Relaxed structures: amorphous Si57B17Al14Ti12 oxide

A learned potential made each cell by melting and quenching, and DFT then relaxed it at 0 K.

A cell of the glass, with its volume free (Al5B7O66Si20Ti4), relaxed in r2SCAN+rVV10:
102
Lattice="11.4748 0 0 0 11.4748 0 0 0 11.4748" pbc="T T T"
B 6.936 8.616 0.024
Si 9.568 9.403 0.018
B 7.37 5.073 0.093
O 6.071 4.668 0.426
O 2.428 4.192 0.666
O 8.397 4.699 0.951
O 3.221 6.725 1.107
O 11.327 5.484 1.216
O 6.674 8.003 1.235
O 3.241 9.418 1.287
O 4.844 11.249 1.313
O 9.81 1.577 1.371
O 5.061 2.362 1.495
O 9.935 8.94 1.538
Si 2.995 5.258 1.731
Si 5.555 3.878 1.76
B 4.349 10.079 1.807
Si 2.705 8.033 1.95
O 1.099 7.816 2.064
Si 4.892 1.004 2.383
O 4.302 4.681 2.411
Si 0.423 6.355 2.387
O 0.447 0.346 2.575
Si 8.115 4.752 2.561
Si 10.369 0.818 2.69
Si 7.133 7.684 2.776
O 6.724 3.956 2.853
O 1.806 5.47 2.93
O 7.962 6.315 2.916
O 4.995 9.574 2.914
Si 9.528 9.432 3.037
O 9.426 11.03 3.038
O 3.45 0.837 3.116
O 1.647 2.879 3.172
O 3.414 7.893 3.423
B 4.723 8.318 3.412
O 8.055 8.861 3.374
O 6.033 0.936 3.499
O 9.169 4.009 3.497
Ti 1.752 1.192 3.552
O 10.899 6.412 3.625
O 5.772 7.5 3.667
O 10.299 1.778 3.995
O 10.611 8.932 4.14
Al 1.761 4.198 4.277
Si 9.119 2.754 4.53
B 6.586 1.235 4.727
O 7.75 1.963 4.686
Si 10.89 7.494 4.848
O 3.236 4.4 5.149
O 1.591 1.101 5.421
O 0.521 4.004 5.449
O 0.944 7.349 5.454
O 6.034 0.827 5.897
O 9.501 3.32 5.988
O 9.827 7.152 5.965
Si 10.907 3.791 6.591
Si 3.254 4.483 6.736
Si 1.576 7.169 6.927
Ti 1.575 1.667 7.075
O 2.373 5.779 7.222
O 2.657 8.331 7.202
O 2.509 3.156 7.401
O 4.762 4.299 7.37
Al 6.336 0.694 7.586
O 11.384 2.502 7.636
O 10.794 5.008 7.59
Al 10.057 6.577 7.572
O 0.27 7.407 7.974
O 2.467 0.48 8.129
O 7.676 1.582 8.142
B 3.077 8.738 8.448
O 8.643 6.757 8.538
O 6.209 10.695 8.454
O 4.766 1.787 8.563
O 4.394 8.847 8.697
Si 5.032 3.482 8.755
O 9.164 3.533 9.2
Si 3.528 0.869 9.306
Al 10.758 2.891 9.319
Si 7.869 2.598 9.36
O 6.504 3.528 9.362
O 2.114 8.987 9.405
Si 5.272 9.946 9.506
O 3.888 4.089 9.748
B 8.734 6.236 9.785
Ti 0.633 8.037 9.77
O 4.202 11.093 10.021
O 0.499 3.943 10.135
O 10.646 1.476 10.301
O 9.994 6.147 10.317
O 2.695 1.793 10.365
Ti 2.352 3.547 10.494
O 7.583 5.835 10.472
O 10.806 9.024 10.532
O 1.192 6.582 10.557
O 8.057 1.801 10.8
O 5.921 9.205 10.796
Al 11.385 5.446 10.977
O 8.217 8.654 11.016
Si 9.453 1.101 11.316
O 9.257 10.975 11.42

A cell of the glass, with its volume free (Al5B5O63Si20Ti4), relaxed in r2SCAN+rVV10:
97
Lattice="11.2034 0 0 0 11.2034 0 0 0 11.2034" pbc="T T T"
O 2.682 5.169 0.054
O 4.601 0.946 0.226
Si 7.742 6.607 0.174
B 1.532 8.214 0.207
O 9.416 11.161 0.416
O 1.671 0.96 0.611
O 0.746 7.12 0.635
O 6.911 0.816 0.721
Si 8.427 1.354 0.682
O 7.426 5.093 0.703
Si 10.392 7.157 1.038
O 1.853 9.203 1.068
Al 3.364 1.415 1.27
O 10.06 8.7 1.341
O 7.413 7.588 1.442
O 3.096 3.041 1.709
Al 1.498 10.722 1.746
Ti 2.333 4.596 1.767
Si 9.779 10.204 1.772
B 6.864 4.879 1.919
O 0.544 4.223 1.99
O 6.193 3.698 2.084
O 8.845 1.773 2.152
O 10.074 6.199 2.326
O 11.107 10.855 2.376
O 2.937 0.226 2.599
O 8.383 10.237 2.57
B 7.408 7.108 2.739
O 6.975 5.804 2.948
Si 10.663 4.843 3.015
O 4.862 1.719 3.227
O 3.142 5.375 3.219
Si 5.831 3.004 3.507
O 9.493 3.818 3.498
Si 8.754 2.376 3.628
O 7.815 7.896 3.774
Si 3.713 0.808 3.958
Si 8.186 9.469 4.001
O 7.233 2.543 4.159
O 0.256 5.205 4.383
O 5.1 4.037 4.474
O 9.405 1.303 4.615
Si 4 5.212 4.583
O 9.679 9.734 4.648
O 2.628 1.752 4.701
O 7.101 10.185 4.897
O 4.335 10.927 4.896
O 4.651 6.649 4.961
O 0.474 0.288 5.122
Si 10.093 11.186 5.262
Si 1.347 1.544 5.669
O 0.53 2.932 5.765
Si 0.079 4.488 5.817
Al 5.654 10.277 5.805
O 3.129 4.724 5.881
O 9.871 4.777 6.506
Si 4.661 7.318 6.456
O 5.124 8.813 6.475
O 9.568 11.142 6.788
O 0.946 5.369 6.919
O 6.217 0.361 7.042
O 1.798 1.08 7.14
Si 2.549 5.554 7.148
O 3.146 7.052 7.069
O 5.668 6.436 7.378
B 5.017 0.861 7.573
Ti 8.158 0.684 7.665
O 4.044 11.112 7.696
O 4.857 2.192 7.83
O 1.73 9.619 7.833
O 8.808 2.265 8.038
Si 2.441 11.065 7.99
Ti 10.303 5.78 8.064
O 8.573 6.33 8.104
O 0.088 7.401 8.321
Ti 6.905 5.905 8.531
O 2.825 4.918 8.586
O 6.588 4.109 8.737
Si 0.862 8.689 8.914
Si 5.534 2.959 9.116
O 10.43 4.409 9.22
O 8.428 11.033 9.168
Al 9.739 2.829 9.419
O 2.245 0.346 9.51
O 11.019 9.684 9.659
O 10.975 1.361 9.776
O 6.244 1.719 9.88
Al 9.992 10.987 9.896
Si 2.913 4.184 10.007
O 1.832 2.954 10.069
O 4.398 3.558 10.088
O 6.803 6.844 10.103
O 1.908 8.242 10.091
Si 1.358 1.437 10.263
O 8.835 2.456 10.838
B 5.881 1.152 11.09
O 9.343 6.725 11.066

A cell of the glass, with its volume free (Al4B6O65Si20Ti5), relaxed in r2SCAN+rVV10:
100
Lattice="11.525 0 0 0 11.525 0 0 0 11.525" pbc="T T T"
O 10.454 2.668 0.163
Si 4.128 9.784 0.404
Si 8.384 0.452 0.632
O 7.634 10.552 0.844
O 9.934 0.136 0.924
Si 11.271 3.83 0.9
O 2.833 10.606 0.868
O 5.503 3.396 1.091
O 1.047 0.944 1.168
Al 7.24 3.207 1.194
Ti 3.825 3.249 1.263
O 7.742 1.583 1.584
O 5.147 9.684 1.645
O 3.535 1.558 1.684
Si 11.237 0.242 1.79
Si 2.444 0.344 1.78
O 10.283 4.75 1.762
O 1.044 3.653 1.897
O 0.217 10.245 2.011
Ti 6.828 9.764 2.257
O 3.014 4.733 2.434
O 7.764 4.28 2.481
O 5.486 5.849 2.569
O 7.329 8.039 2.629
B 1.623 4.554 2.791
O 3.257 7.331 3.022
Si 9.278 4.495 3.07
O 10.979 1.068 3.155
Si 4.026 5.944 3.185
B 11.492 9.672 3.223
Ti 7.193 6.354 3.299
O 2.402 11.518 3.33
O 10.29 9.56 3.747
O 6.77 10.939 3.655
O 1.02 5.15 3.818
O 8.96 5.886 3.801
O 1.183 9.43 3.938
O 9.84 3.264 3.992
Al 2.44 8.197 4.267
Si 10.132 1.689 4.375
B 2.056 10.668 4.376
O 8.778 0.853 4.541
O 11.113 7.324 4.554
O 3.955 5.343 4.668
O 3.242 9.721 4.739
Si 7.245 0.48 4.771
O 6.393 1.899 4.818
O 6.61 6.608 4.98
Si 0.644 6.24 5.067
O 1.986 7.049 5.46
Ti 10.145 8.745 5.5
O 8.298 8.801 5.538
B 4.36 10.013 5.492
O 1.535 11.311 5.486
O 5.31 9.062 5.584
O 10.99 1.449 5.751
Ti 6.78 8.076 6.036
O 4.387 11.222 6.096
O 5.599 4.113 6.206
Si 4.307 5.064 6.186
Si 0.195 0.064 6.32
Si 6.342 2.699 6.253
O 10.746 10.315 6.29
O 6.989 11.375 6.28
O 0.072 5.419 6.351
O 7.834 2.853 6.804
O 3.014 4.331 6.849
O 4.569 6.384 7.044
O 10.299 7.679 7.014
Si 5.602 0.173 7.076
O 5.489 1.771 7.291
O 9.166 5.282 7.345
Si 10.523 6.147 7.399
O 2.6 2.183 7.75
B 2.514 3.522 7.768
Al 8.899 3.688 7.787
O 0.726 0.334 7.851
O 6.516 7.821 7.861
Si 5.079 7.256 8.304
O 5.442 10.973 8.497
Si 1.973 0.944 8.636
O 3.883 8.334 8.751
O 1.845 4.112 8.92
O 11.135 6.038 8.888
O 3.154 11.477 9.079
O 9.625 3.015 9.16
B 4.418 10.984 9.401
Al 1.014 5.624 9.652
O 4.897 6.447 9.745
O 1.367 1.723 9.971
Si 3.604 7.431 10.132
O 2.217 6.651 10.198
Si 1.757 3.214 10.348
Si 9.125 2.618 10.633
O 4.739 10.559 10.648
O 8.503 1.103 10.653
O 0.65 4.331 11.013
O 3.127 3.415 11.111
O 8.04 3.637 11.229
O 3.739 8.283 11.479

A cell of the glass, with its volume free (Al6B6O66Si20Ti4), relaxed in r2SCAN+rVV10:
102
Lattice="11.2967 0 0 0 11.2967 0 0 0 11.2967" pbc="T T T"
O 2.321 2.735 0.013
O 1.402 8.802 0.112
O 8.152 9.882 0.179
O 1.165 0.107 0.33
Al 4.499 9.581 0.408
O 5.715 10.959 0.398
O 9.96 0.914 0.474
O 5.865 2.347 0.473
O 9.953 4.99 0.726
Si 6.044 6.774 0.73
O 10.3 8.063 0.743
O 7.577 7.164 1.025
O 5.118 8.081 0.951
Si 8.912 1.908 1.141
Al 8.579 8.542 1.097
Si 1.629 10.067 1.127
Si 6.042 0.981 1.365
O 3.214 10.248 1.563
O 7.647 1.08 1.689
Al 2.111 3.159 1.678
O 5.696 5.5 1.684
O 9.49 2.9 2.235
O 0.616 3.856 2.167
O 3.406 4.154 2.16
Si 10.403 4.28 2.161
O 0.869 6.922 2.435
Al 11.067 8.306 2.426
O 0.711 9.796 2.409
O 2.341 1.586 2.53
O 5.125 0.835 2.664
Si 4.715 4.787 2.743
O 9.371 8.884 2.78
Ti 3.395 0.354 3.031
O 9.888 5.221 3.385
O 5.539 3.635 3.568
O 4.309 5.949 3.796
B 8.939 9.526 3.934
Si 1.325 6.973 3.958
O 7.609 9.751 4.047
O 2.62 7.867 4.326
O 5.149 8.444 4.299
O 0.043 7.933 4.465
O 7.71 6.834 4.631
Si 4.088 7.28 4.641
O 2.886 0.01 4.724
Ti 8.733 5.358 4.782
O 1.404 5.608 4.765
O 7.762 3.867 4.892
Si 6.191 3.425 5.026
Ti 6.817 8.396 4.964
O 9.766 9.811 4.991
B 1.65 0.057 5.356
O 6.087 1.904 5.548
Si 11.128 9.147 5.565
O 1.062 10.138 5.59
O 1.04 1.195 5.728
B 1.696 4.794 5.802
O 5.535 4.441 6.095
O 4.298 6.828 6.188
O 0.648 4.013 6.262
O 2.922 4.616 6.351
O 9.571 5.46 6.424
B 5.559 1.095 6.532
Si 4.346 5.303 6.741
O 6.812 8.692 6.719
O 6.136 11.177 6.737
Al 0.894 2.394 6.915
O 10.99 8.483 7.026
O 4.491 1.527 7.26
O 4.424 9.332 7.617
Si 5.981 9.792 7.595
Ti 10.659 4.897 7.666
O 0.695 6.161 7.743
O 10.813 2.881 8.033
O 2.134 2.364 8.071
Si 0.636 7.749 8.132
O 4.634 5.374 8.311
O 2.02 8.553 8.317
Si 3.338 1.372 8.397
O 2.747 11.148 8.426
Si 3.232 9.608 8.678
O 6.556 9.88 9.069
O 9.558 4.977 9.25
B 10.988 2.361 9.302
O 11.212 1.039 9.419
O 6.407 3.759 9.544
O 11.145 7.642 9.544
Si 5.206 4.899 9.737
O 3.973 1.905 9.794
O 7.304 1.113 9.938
O 3.738 9.497 10.183
O 10.654 10.053 10.329
O 10.867 3.13 10.422
Al 7.106 10.719 10.436
Si 6.847 2.538 10.473
O 3.994 4.192 10.521
O 5.827 6.166 10.51
B 3.4 2.944 10.558
Si 9.684 4.214 10.653
Si 11.073 0.231 10.816
Si 11.201 8.608 10.8
O 8.393 3.066 11.163

A cell of the glass, with its volume free (Al4B6O63Si20Ti4), relaxed in r2SCAN+rVV10:
97
Lattice="10.82 0 0 0 10.82 0 0 0 10.82" pbc="T T T"
O 0.994 10.8 0.088
O 5.531 1.205 0.326
O 5.406 5.745 0.273
O 10.386 6.07 0.339
O 9.181 0.077 0.537
O 10.488 8.636 0.735
O 5.972 8.314 0.763
Si 2.809 6.467 1.409
Si 5.581 6.901 1.425
Si 10.753 7.211 1.399
Si 6.134 1.249 1.804
O 2.613 4.891 1.784
O 7.605 2.009 1.899
O 1.471 7.215 1.886
Al 8.616 0.386 2.112
O 4.141 6.992 2.188
O 6.766 10.659 2.342
O 6.827 6.648 2.406
O 8.544 4.612 2.654
O 5.054 1.941 2.767
O 1.257 2.927 2.809
O 9.842 7.168 2.754
O 9.829 1.619 2.907
Al 8.603 2.953 3.03
O 8.856 9.676 3.012
Si 2.199 4.201 3.177
O 6.001 4.365 3.291
Si 7.291 5.386 3.286
O 1.213 0.311 3.6
Si 0.504 1.751 3.627
Si 9.614 8.429 3.733
Si 5.019 3.2 3.782
Al 7.105 9.597 3.818
O 3.499 3.642 3.968
O 1.53 5.312 4.151
O 5.596 8.844 4.158
O 0.199 8.853 4.366
O 2.904 9.24 4.366
Si 1.445 9.874 4.619
O 8.222 2.831 4.702
O 8.333 8.12 4.728
O 7.513 5.894 4.804
O 7.509 10.806 4.977
O 0.369 2.258 5.141
Si 4.349 9.07 5.141
O 5.619 2.646 5.201
B 0.77 5.604 5.254
O 10.502 4.798 5.547
B 7.736 7.05 5.489
Si 7.158 2.811 5.851
O 4.168 7.717 6.044
O 4.615 10.429 6.026
O 1.086 6.669 6.056
O 1.328 10.401 6.135
B 7.666 0.234 6.266
Si 0.182 3.41 6.259
O 3.973 5.316 6.345
O 3.293 2.053 6.731
B 3.705 6.612 6.66
Ti 4.851 1.266 6.842
O 7.074 1.439 6.754
O 7.419 7.266 6.751
O 7.278 4.049 6.888
O 1.538 3.895 7.001
O 8.313 10.332 7.204
O 9.961 2.805 7.312
Ti 3.344 3.852 7.377
B 1.393 9.977 7.429
Si 1.299 7.092 7.626
O 5.222 3.226 7.657
B 6.169 4.188 7.697
O 1.161 8.678 7.771
O 2.92 6.775 7.856
O 1.736 0.079 8.362
O 6.023 5.325 8.434
Al 7.076 6.766 8.361
O 5.084 0.797 8.558
O 0.307 6.33 8.632
Si 9.949 2.733 8.937
Ti 8.416 10.74 8.983
O 3.494 4.442 9.111
O 5.64 7.656 9.077
O 8.729 1.712 9.242
O 9.968 9.851 9.237
O 8.527 6.576 9.278
O 0.559 2.163 9.49
O 9.729 4.218 9.51
Si 9.904 5.828 9.614
Ti 4.335 5.948 9.604
Si 1.575 0.923 9.719
O 7.015 9.828 9.704
Si 4.49 0.625 10.035
Si 5.747 8.926 10.113
O 3.061 1.37 10.188
O 4.393 9.826 10.217
O 3.021 6.703 10.637
Si 10.405 10.02 10.796

A cell of the glass, with its volume free (Al6B6O66Si20Ti4), relaxed in r2SCAN+rVV10:
102
Lattice="11.2157 0 0 0 11.2157 0 0 0 11.2157" pbc="T T T"
O 5.019 3.274 0.213
O 1.349 0.031 0.282
O 1.372 8.505 0.251
O 5.237 0.403 0.357
B 0.079 8.187 0.546
O 10.403 9.219 0.615
O 2.185 2.806 0.697
O 10.953 6.89 0.724
Si 9.079 10.037 0.988
O 9.925 2.644 1.135
Ti 5.733 1.898 1.195
Ti 3.584 3.646 1.265
Si 7.636 7.562 1.431
O 5.196 9.243 1.365
B 10.113 6.173 1.539
O 7.449 1.992 1.612
O 9.443 0.146 1.812
O 8.802 6.513 1.784
O 8.092 9.072 1.83
B 5.1 8.017 1.945
Si 9 1.679 2.062
O 6.195 7.228 2.13
O 10.673 5.119 2.19
O 3.858 7.592 2.317
O 4.456 2.502 2.501
O 3.349 4.966 2.583
Si 3.127 6.492 3.197
O 1.562 6.864 3.384
O 9.17 1.894 3.639
O 8.709 4.441 3.728
Si 10.316 4.717 3.735
O 5.917 4.378 3.786
O 4.338 11.052 3.983
O 7.162 0.293 4.057
Ti 4.352 3.557 4.195
O 0.159 3.635 4.269
O 1.577 10.945 4.264
O 2.724 2.049 4.417
O 7.306 6.554 4.443
Si 7.35 4.937 4.454
Si 2.99 0.429 4.639
O 10.54 6.092 4.612
Si 8.556 0.802 4.693
O 3.721 6.366 4.726
Al 5.866 10.599 4.727
Si 0.655 6.975 4.766
O 9.708 10.859 4.807
O 6.469 9.011 4.99
O 0.262 8.49 5.069
Ti 0.15 10.284 5.2
Al 1.447 3.054 5.273
O 2.796 4.329 5.328
B 2.74 5.696 5.456
Si 7.111 7.68 5.597
O 4.942 2.875 5.74
O 7.339 4.352 5.922
O 1.637 6.333 5.93
O 8.231 1.43 6.14
O 3.216 0.179 6.261
O 8.578 7.8 6.34
O 5.608 0.112 6.481
O 6.073 7.119 6.703
O 1.069 2.488 6.828
O 0.431 10.731 6.903
B 4.321 0.235 7.021
Al 6.971 1.053 7.242
Si 5.049 3.425 7.273
Al 7.849 3.968 7.494
O 4.855 5.005 7.479
O 6.466 2.724 7.797
O 9.505 3.775 7.883
Si 9.116 7.782 7.872
Si 5.953 6.126 7.958
O 10.312 8.835 8.049
O 3.793 2.875 8.122
Si 11.139 10.172 8.331
O 4.167 0.563 8.359
O 7.249 5.311 8.42
O 9.782 6.407 8.412
Al 0.888 2.912 8.455
O 7.529 0.176 8.569
B 3.391 1.676 8.598
O 0.584 4.606 8.732
O 7.85 8.302 8.729
Si 10.218 4.911 8.819
O 10.179 0.046 9.047
O 5.513 7.063 9.214
O 1.218 9.888 9.243
O 2.2 1.743 9.277
Si 8.69 0.345 9.624
Si 6.651 8.094 9.773
O 0.041 2.373 10.085
O 5.905 9.489 10.077
O 8.697 1.899 10.166
O 9.688 4.465 10.353
Si 9.834 2.904 10.748
O 3.426 9.884 10.681
Si 1.819 9.898 10.75
O 8.382 10.538 10.842
Al 1.427 1.612 10.895
O 7.355 7.464 11.072
Si 4.922 10.056 11.211
